Relaxed structures: amorphous Hf56Si35Al9 oxynitride with 50% N

A learned potential made each cell by melting and quenching, and DFT then relaxed it at 0 K.

A cell of the glass, with its volume free (Al3Hf22N31O30Si14), relaxed in r2SCAN+rVV10:
100
Lattice="10.7358 0 0 0 10.7358 0 0 0 10.7358" pbc="T T T"
O 3.182 3.874 0.099
Hf 5.157 4.689 0.235
N 8.074 1.472 0.373
N 0.674 10.251 0.472
N 0.533 2.453 0.636
Hf 1.369 4.728 0.587
O 1.495 6.899 0.848
N 8.739 9.552 0.765
N 7.168 5.593 0.969
Hf 7.435 7.879 0.964
Hf 10.636 8.5 0.981
Hf 9.299 2.98 1.228
Si 4.226 9.524 1.503
Si 8.285 0.236 1.625
Al 0.532 0.851 1.676
N 5.742 8.689 1.652
O 10.266 4.758 1.8
Hf 5.999 1.958 1.951
N 4.337 0.408 2.183
O 4.859 3.974 2.188
Si 2.245 7.214 2.287
O 2.547 5.41 2.425
N 6.911 0.29 2.536
N 9.58 0.992 2.57
N 3.541 8.26 2.622
O 7.78 3.346 2.663
Hf 8.607 5.558 2.749
N 8.487 7.56 2.824
O 1.648 0.364 2.928
O 2.823 2.634 2.96
N 0.959 8.07 3.021
Si 3.489 4.142 3.086
Si 5.173 7.886 3.071
Si 3.122 1.024 3.207
O 5.291 6.302 3.41
O 5.702 2.093 4.058
Si 9.268 0.891 4.339
Hf 5.776 10.684 4.313
O 10.204 5.776 4.44
O 7.632 5.255 4.461
Al 0.431 7.228 4.524
N 5.915 8.588 4.462
O 3.441 4.434 4.649
N 3.43 0.265 4.706
Hf 8.219 8.47 4.661
Hf 1.358 9.913 4.727
O 8.093 10.476 4.697
Hf 7.107 3.327 4.812
O 10.719 0.534 4.95
N 10.229 8.641 5.23
N 8.722 2.178 5.3
Hf 5.897 6.372 5.337
O 1.742 7.39 5.795
N 5.779 4.383 6.154
Hf 9.272 5.556 6.207
N 7.627 7.108 6.192
O 5.69 0.281 6.396
O 4.202 6.524 6.478
Hf 3.82 4.251 6.562
Hf 3.39 0.527 6.731
O 8.03 4.106 6.76
N 1.646 10.124 6.901
Si 2.743 7.015 7.049
N 10.549 4.08 7.119
Hf 10.646 8.818 7.221
N 3.341 2.444 7.259
Hf 9.24 2.545 7.305
O 2.227 5.391 7.437
N 9.876 6.861 7.687
O 5.809 8.825 7.822
N 8.829 9.436 7.849
Al 6.562 4.214 7.884
Si 5.895 10.452 7.945
Si 0.953 4.59 8.212
Hf 7.749 7.742 8.156
N 2.898 8.018 8.357
O 4.429 0.301 8.547
O 7.364 2.718 8.55
O 4.902 4.19 8.736
N 10.205 1.361 8.815
O 7.287 5.547 8.885
O 1.537 3.273 9.035
N 7.043 0.23 9.062
Hf 3.748 2.439 9.309
Si 10.438 6.892 9.299
N 0.268 8.502 9.495
Hf 1.988 9.723 9.499
O 2.175 1.066 9.625
N 0.656 5.529 9.581
Hf 4.58 8.012 9.55
Hf 9.094 10.484 9.558
Si 0.763 1.946 9.728
Si 6.931 1.735 9.823
O 6.626 7.904 9.864
O 8.909 4.005 10.287
Si 8.16 5.444 10.318
N 9.111 6.892 10.376
N 5.553 2.404 10.596
O 4.352 6.379 10.613
N 3.597 9.355 10.695

A cell of the glass, with its volume free (Al4Hf22N30O31Si13), relaxed in r2SCAN+rVV10:
100
Lattice="10.6487 0 0 0 10.6487 0 0 0 10.6487" pbc="T T T"
Al 6.374 0.494 0.111
N 3.623 4.36 0.243
O 0.385 3.177 0.403
N 4.81 1.455 0.496
N 2.703 6.87 0.462
Hf 3.807 8.617 0.642
O 6.187 3.777 0.672
O 0.032 8.443 0.783
Si 4.667 3.129 0.909
O 5.847 9.238 0.922
O 7.948 0.551 1.096
O 2.31 1.293 1.339
N 7.793 7.548 1.407
Si 3.33 5.614 1.463
Hf 1.053 10.307 1.538
Hf 9.67 6.786 1.622
Hf 6.797 5.569 1.743
N 10.273 1.155 1.946
O 8.832 4.936 2.057
Hf 1.564 3.055 2.179
N 4.825 6.12 2.177
O 2.078 5.075 2.425
O 3.157 9.646 2.398
N 4.007 3.014 2.477
Si 8.768 0.677 2.589
Hf 6.734 8.785 2.797
Hf 4.011 0.943 2.946
O 5.817 10.646 3.048
O 6.666 4.273 3.413
O 10.456 6.997 3.467
O 0.95 9.469 3.487
N 8.093 1.915 3.563
N 8.405 9.885 3.559
Hf 8.885 3.788 3.7
O 1.916 1.769 3.807
Al 5.145 3.482 3.806
O 7.086 6.886 3.756
N 0.415 3.758 3.877
O 4.951 8.436 4.033
O 2.945 6.835 4.063
Hf 1.198 5.839 4.331
Hf 4.985 6.454 4.349
Hf 2.78 8.837 4.329
N 5.242 1.87 4.647
Hf 7.031 0.627 4.684
O 3.375 0.046 4.944
O 4.302 4.545 4.944
Si 0.968 2.493 4.963
Hf 10.234 8.852 4.956
O 8.886 5.206 5.06
Si 7.867 6.449 5.227
O 10.161 1.965 5.537
Si 4.499 0.873 5.817
N 1.252 7.85 5.751
N 8.629 7.838 5.839
N 6.441 5.821 5.925
O 1.179 5.037 6.118
O 1.86 2.351 6.341
N 5.622 10.372 6.37
N 8.028 0.585 6.656
O 4.441 7.292 6.671
N 10.42 10.091 6.655
Si 9.686 0.985 6.782
Hf 5.141 4.004 6.784
N 4.379 1.917 7.158
Si 5.848 6.62 7.266
Si 1.593 7.982 7.435
Hf 8.17 9.143 7.374
O 2.685 9.273 7.533
N 6.824 3.209 7.557
Si 1.664 4.983 7.624
Si 2.849 2.476 7.672
Hf 6.441 1.233 7.882
N 3.147 4.155 7.866
N 6.634 7.925 7.911
Hf 4.816 9.133 7.861
O 10.132 1.49 8.279
N 2.058 6.518 8.294
N 5.521 5.347 8.364
Hf 1.149 10.633 8.503
O 0.56 4.262 8.565
N 0.592 8.44 8.825
N 2.36 1.553 8.951
N 5.94 10.251 9.161
Hf 3.783 5.753 9.327
Hf 7.081 4.035 9.404
N 8.569 8.909 9.414
O 4.705 7.71 9.62
O 7.375 1.786 9.743
O 9.024 3.732 9.817
Si 10.517 4.388 10.028
Al 1.206 7.067 10.006
Si 10.112 9.066 9.953
Hf 6.873 8.002 10.118
N 10.634 0.002 10.259
O 7.107 5.917 10.306
Al 3.194 0.931 10.424
N 2.59 9.839 10.374
Hf 9.445 1.641 10.525
N 10.576 5.928 10.617

A cell of the glass, with its volume free (Al3Hf22N31O30Si14), relaxed in r2SCAN+rVV10:
100
Lattice="10.6828 0 0 0 10.6828 0 0 0 10.6828" pbc="T T T"
O 7.132 5.248 0.045
N 1.991 3.108 0.318
O 2.128 9.486 0.252
Hf 4.49 8.974 0.411
Hf 8.309 7.12 0.49
O 9.887 5.953 0.579
O 3.647 7.127 0.625
Al 0.261 9.353 0.651
N 0.234 0.615 0.785
Si 6.653 1.611 0.85
Hf 0.236 4.31 0.843
N 8.289 1.018 0.962
O 8.896 9.015 1.082
N 5.855 0.042 1.348
N 4.612 4.873 1.548
N 3.427 1.258 1.688
Al 7.643 10.093 1.671
Si 3.423 6.1 1.863
Hf 3.323 3.358 1.972
N 2.018 5.127 2.043
O 0.602 8.282 1.965
N 6.492 2.591 2.243
O 7.196 6.746 2.216
Hf 6.505 4.773 2.267
O 4.005 9.261 2.363
Si 4.464 0.191 2.459
Hf 9.96 1.279 2.675
N 10.64 3.312 2.702
O 8.433 4.916 3.297
O 7.757 0.138 3.365
O 3.726 6.791 3.352
Si 0.108 7.748 3.373
O 0.052 6.148 3.598
O 9.199 8.164 3.642
Si 7.111 1.792 3.68
Si 9.42 3.802 3.875
Hf 1.251 4.65 4.003
O 4.462 0.16 4.124
N 8.652 2.341 4.135
O 3.112 3.538 4.052
O 6.317 8.396 4.143
N 10.501 0.24 4.297
N 5.976 5.209 4.283
Hf 7.6 6.769 4.266
Hf 4.44 8.532 4.306
N 1.125 8.275 4.656
N 6.12 2.27 4.905
Hf 8.795 9.721 5.036
Hf 4.074 5.338 5.095
N 10.339 3.847 5.331
Hf 4.248 1.928 5.545
Hf 1.167 10.149 5.661
N 1.868 5.627 5.807
O 7.988 5.514 5.883
N 4.253 7.185 5.881
O 7.851 0.465 5.982
Hf 6.67 3.988 6.036
Si 1.228 7.232 6.016
O 8.183 8.078 5.957
N 2.383 1.078 6.108
Hf 9.536 1.902 6.121
N 4.562 3.821 6.459
O 10.506 6.76 6.797
N 10.139 10.246 6.791
O 1.777 8.442 7.03
O 4.471 9.433 7.073
Hf 0.344 4.735 7.16
Si 4.714 7.797 7.338
N 5.228 1.306 7.412
O 0.468 2.562 7.398
N 8.039 2.607 7.413
Al 7.12 0.953 7.485
Hf 8.435 6.787 7.465
Si 1.83 1.615 7.613
N 6.237 7.381 7.952
O 9.31 5.048 8.246
Si 5.013 10.517 8.236
N 6.353 4.666 8.271
Hf 4.959 3.125 8.443
Si 10.458 10.259 8.462
N 1.368 0.263 8.576
N 6.662 10.178 8.594
N 2.893 2.439 8.67
O 3.787 7.499 8.709
Hf 2.297 9.014 8.943
O 1.323 4.817 8.97
Si 6.952 8.563 9.058
O 9.354 0.54 9.168
Hf 8.069 3.83 9.219
N 8.483 7.847 9.199
Si 2.46 3.84 9.547
O 3.927 4.618 9.541
O 0.179 8.98 9.471
N 3.926 10.328 9.534
Hf 5.482 6.057 9.659
O 6.338 2.382 10.098
N 9.63 3.041 10.424
N 6.185 8.006 10.528
Hf 2.313 0.98 10.616
Si 9.588 1.361 10.584

A cell of the glass, with its volume free (Al4Hf21N30O31Si14), relaxed in r2SCAN+rVV10:
100
Lattice="10.7631 0 0 0 10.7631 0 0 0 10.7631" pbc="T T T"
O 3.163 2.045 0.158
Hf 1.582 3.757 0.244
Al 8.075 7.944 0.174
O 6.608 1.623 0.389
N 2.783 5.755 0.398
N 8.338 6.108 0.481
Si 8.024 2.407 0.565
O 8.933 1.07 0.707
O 10.652 4.702 0.935
Si 3.704 9.71 0.901
Hf 6.971 10.413 1.04
N 0.855 7.612 1.205
N 4.92 0.055 1.352
O 2.305 10.555 1.412
Hf 0.064 9.434 1.489
N 5.286 4.733 1.571
Si 2.394 7.087 1.556
N 8.78 8.909 1.64
N 7.742 3.617 1.667
Al 9.08 4.973 1.739
Si 3.638 4.963 1.759
N 3.711 8.231 1.798
N 2.674 3.556 2.142
Hf 3.482 1.476 2.156
O 6.363 8.468 2.43
Al 6.154 3.558 2.733
O 2.866 6.053 2.83
O 5.288 2.035 3.076
Si 7.867 8.958 3.085
N 7.585 10.698 3.097
Si 4.879 8.202 3.195
O 0.078 10.552 3.307
O 8.959 5.257 3.488
Si 1.958 3.277 3.734
O 0.386 3.727 3.702
N 2.178 1.571 3.761
N 5.07 6.794 4.147
O 8.823 2.721 4.238
N 4.622 9.583 4.244
Hf 5.904 0.418 4.338
Hf 9.164 0.815 4.255
Si 9.73 4.087 4.437
O 6.337 4.194 4.36
Hf 7.031 6.237 4.355
Si 1.227 0.351 4.458
N 8.08 8.117 4.514
O 2.852 4.089 4.789
O 1.114 6.657 4.757
Hf 2.98 6.093 5.052
O 2.09 9.897 5.071
N 0.069 1.002 5.513
N 7.767 0.09 5.644
Si 3.554 9.345 5.639
N 5.405 1.654 5.909
Al 5.827 3.45 5.899
N 9.861 4.674 5.993
O 3.353 7.795 6.048
O 7.362 5.928 6.211
Hf 0.096 6.423 6.409
Hf 8.195 8.965 6.432
O 10.088 8.309 6.762
O 7.279 3.197 6.902
N 4.17 10.074 7.01
Si 0.276 1.619 7.065
O 1.329 2.9 7.142
N 4.802 4.493 7.057
N 1.929 5.686 7.134
Si 4.706 0.866 7.249
Hf 7.659 1.185 7.354
O 6.606 8.248 7.367
Hf 5.883 6.242 7.572
Hf 8.753 4.265 7.713
N 9.595 2.276 7.788
Si 1.581 4.256 7.915
N 0.816 0.41 8.148
N 3.769 1.881 8.265
Si 4.323 3.497 8.346
O 9.708 5.978 8.282
N 8.851 10.408 8.254
N 6.011 0.526 8.45
Hf 10.594 9.237 8.563
O 7.083 5.354 8.827
Hf 5.316 9.13 8.785
N 4.57 7.166 8.861
O 2.931 4.193 8.995
Hf 2.764 6.454 9.061
O 1.117 7.576 9.085
O 0.706 4.652 9.29
Hf 9.83 1.092 9.551
O 5.35 3.441 9.656
Hf 1.979 0.538 9.845
O 9.45 8.085 9.841
O 8.307 3.199 9.925
N 3.68 10.016 9.959
Hf 4.948 1.316 10.054
Hf 10.397 6.349 10.187
O 0.667 2.155 10.352
N 6.68 9.008 10.378
N 0.245 10.247 10.408
Hf 6.731 4.777 10.738

A cell of the glass, with its volume free (Al4Hf22N30O31Si13), relaxed in r2SCAN+rVV10:
100
Lattice="10.6745 0 0 0 10.6745 0 0 0 10.6745" pbc="T T T"
N 6.956 1.3 0.043
Hf 8.904 7.7 0.193
Hf 2.356 0.089 0.304
Hf 0.336 3.205 0.339
Al 3.315 3.986 0.41
O 1.753 4.91 0.469
Si 10.209 0.113 0.714
N 9.629 1.714 0.664
O 0.329 7.415 0.675
Si 5.555 0.834 0.827
O 2.235 2.275 0.759
O 4.831 4.833 0.818
O 9.118 9.62 0.77
O 2.613 8.894 0.968
N 4.952 7.326 1.117
Si 8.062 1.985 1.201
N 7.667 3.654 1.257
O 5.037 2.191 1.672
Al 5.891 3.794 1.756
O 6.108 10.228 1.768
Hf 4.401 9.031 1.931
N 0.784 10.597 1.856
N 8.774 6.779 2.112
O 3.43 0.334 2.164
Al 3.174 2.077 2.357
O 10.317 3.927 2.422
Hf 1.102 8.341 2.381
O 7.864 1.154 2.632
N 3.17 3.982 2.64
Hf 1.403 5.01 2.72
Hf 4.32 6.045 2.777
Hf 8.317 4.982 2.978
N 2.278 6.769 3.063
Si 7.027 10.505 3.142
N 6.086 4.759 3.362
Si 1.151 0.347 3.499
Si 8.813 7.785 3.473
N 10.267 8.535 3.703
N 7.61 9.039 3.67
N 1.892 1.864 3.762
N 4.792 7.992 3.781
O 5.783 0.325 4.061
N 1.895 9.618 4.168
O 10.408 0.668 4.333
Hf 10.48 2.74 4.483
O 8.689 3.685 4.541
N 1.144 4.433 4.743
N 8.287 6.633 4.706
Hf 2.881 3.31 4.91
Si 5.41 4.359 4.927
O 4.928 2.717 5.026
Hf 6.533 7.848 4.975
N 3.906 5.168 5.058
Hf 3.616 9.113 5.107
Hf 0.009 9.241 5.578
Hf 5.694 0.929 5.923
Hf 1.871 6.114 5.906
O 7.515 1.501 6.046
O 3.633 0.245 6.12
N 0.275 7.299 6.142
O 5.894 9.461 6.069
N 6.374 4.559 6.29
N 3.113 7.779 6.444
N 10.229 2.681 6.553
Hf 8.102 3.329 6.562
O 8.829 8.945 6.627
Hf 9.082 6.805 6.766
O 2.609 2.373 6.909
N 0.861 0.081 7.002
Si 2.405 0.706 7.116
N 6.882 7.158 7.119
Si 6.011 5.725 7.448
Si 10.636 3.963 7.661
N 9.173 4.884 7.707
N 1.399 4.964 7.665
Hf 7.09 9.166 7.858
Si 3.635 7.631 8.029
O 4.527 6.211 8.107
N 5.919 0.486 8.192
Hf 10.228 1.105 8.184
Al 2.321 3.459 8.326
O 8.449 0.069 8.625
O 3.039 0.279 8.606
N 8.029 2.639 8.6
N 4.795 8.703 8.658
N 0.575 2.833 8.946
O 6.41 5.08 8.891
Si 7.273 1.209 9.041
O 9.808 7.249 9.026
Si 4.596 10.36 8.959
O 2.396 7.38 9.058
O 3.57 3.519 9.446
Hf 8.138 4.452 9.716
Hf 0.824 6.379 9.692
O 7.206 8.444 9.753
O 0.469 0.113 9.975
Hf 5.786 6.928 10.037
O 10.033 4.836 10.353
N 4.45 0.013 10.595
O 7.543 6.173 10.669

A cell of the glass, with its volume free (Al3Hf22N31O30Si14), relaxed in r2SCAN+rVV10:
100
Lattice="10.6178 0 0 0 10.6178 0 0 0 10.6178" pbc="T T T"
N 8.364 0.036 0.049
N 8.435 5.61 0.046
O 5.742 5.965 0.08
O 4.211 8.394 0.184
N 5.766 0.816 0.254
Si 6.749 10.035 0.353
Si 9.794 9.82 0.559
N 9.587 8.122 0.9
N 3.418 6.009 1.24
N 1.917 8.507 1.292
Hf 8.655 1.595 1.419
Si 3.341 7.684 1.484
O 3.501 0.44 1.578
O 3.206 3.427 1.613
N 0.566 4.935 1.627
Hf 4.801 2.119 1.705
O 6.144 4.05 1.715
Al 5.282 5.714 1.846
Hf 8.631 6.415 1.935
O 6.583 9.494 1.869
N 10.485 2.308 2.168
N 9.861 10.439 2.194
O 6.691 6.745 2.442
N 8.668 4.337 2.645
Hf 0.421 8.581 2.589
Si 10.305 3.916 2.68
N 7.108 1.9 2.776
Hf 2.427 4.951 2.903
Si 7.198 3.595 3.023
N 4.109 8.274 3.027
Si 0.225 0.919 3.114
O 4.452 5.432 3.381
O 9.887 7.005 3.422
Hf 6.224 8.545 3.509
N 1.463 10.396 3.455
Hf 3.511 10.446 3.53
N 4.47 1.763 3.727
N 1.918 6.858 3.867
Al 6.586 0.834 4.241
O 0.445 4.107 4.155
O 7.846 10.099 4.213
O 6.533 4.115 4.359
Si 3.303 7.66 4.508
O 3.043 3.856 4.662
N 5.315 10.029 4.708
N 0.05 1.429 4.769
O 7.519 7.721 4.975
Si 3.744 2.438 5.142
Hf 4.93 4.946 5.247
Hf 0.29 6.986 5.215
O 2.675 9.003 5.338
Si 8.438 9.088 5.337
Si 10.576 3.002 5.368
N 10.136 8.914 5.411
Hf 1.064 10.423 5.614
O 9.053 3.437 5.69
N 4.351 6.982 5.706
O 6.7 1.528 5.839
N 2.968 1.108 5.94
O 6.488 5.626 6.305
N 4.724 3.144 6.44
O 10.063 5.749 6.476
Hf 4.774 0.089 6.593
O 1.027 3.315 6.606
O 1.71 6.663 6.674
O 7.537 9.354 6.739
Hf 8.27 4.906 6.796
Hf 6.277 7.556 6.886
Si 6.163 2.447 7.094
O 4.711 8.998 7.457
N 0.872 0.357 7.594
Hf 3.253 7.464 7.675
Hf 1.027 5.056 7.843
Hf 2.074 1.868 7.939
O 7.922 6.713 7.944
N 5.926 1.087 8.13
O 8.929 1.331 8.083
N 7.178 3.513 8.059
O 9.646 4.003 8.31
O 5.11 6.827 8.393
Hf 8.043 10.227 8.506
N 9.693 9.031 8.581
Si 8.63 2.755 8.698
O 2.836 5.729 8.727
O 2.012 8.81 8.73
Si 0.588 9.761 8.737
N 3.403 0.852 9.137
O 0.104 6.093 9.324
N 1.487 3.558 9.405
Si 4.968 1.475 9.509
Hf 9.099 7.269 9.527
N 6.848 8.811 9.728
Al 5.536 7.557 9.932
N 4.867 3.179 10.006
Hf 6.769 4.288 10.176
Hf 3.172 4.4 10.332
N 8.533 2.939 10.403
N 0.607 10.38 10.352
Hf 10.271 4.379 10.472
Hf 2.644 10.021 10.611
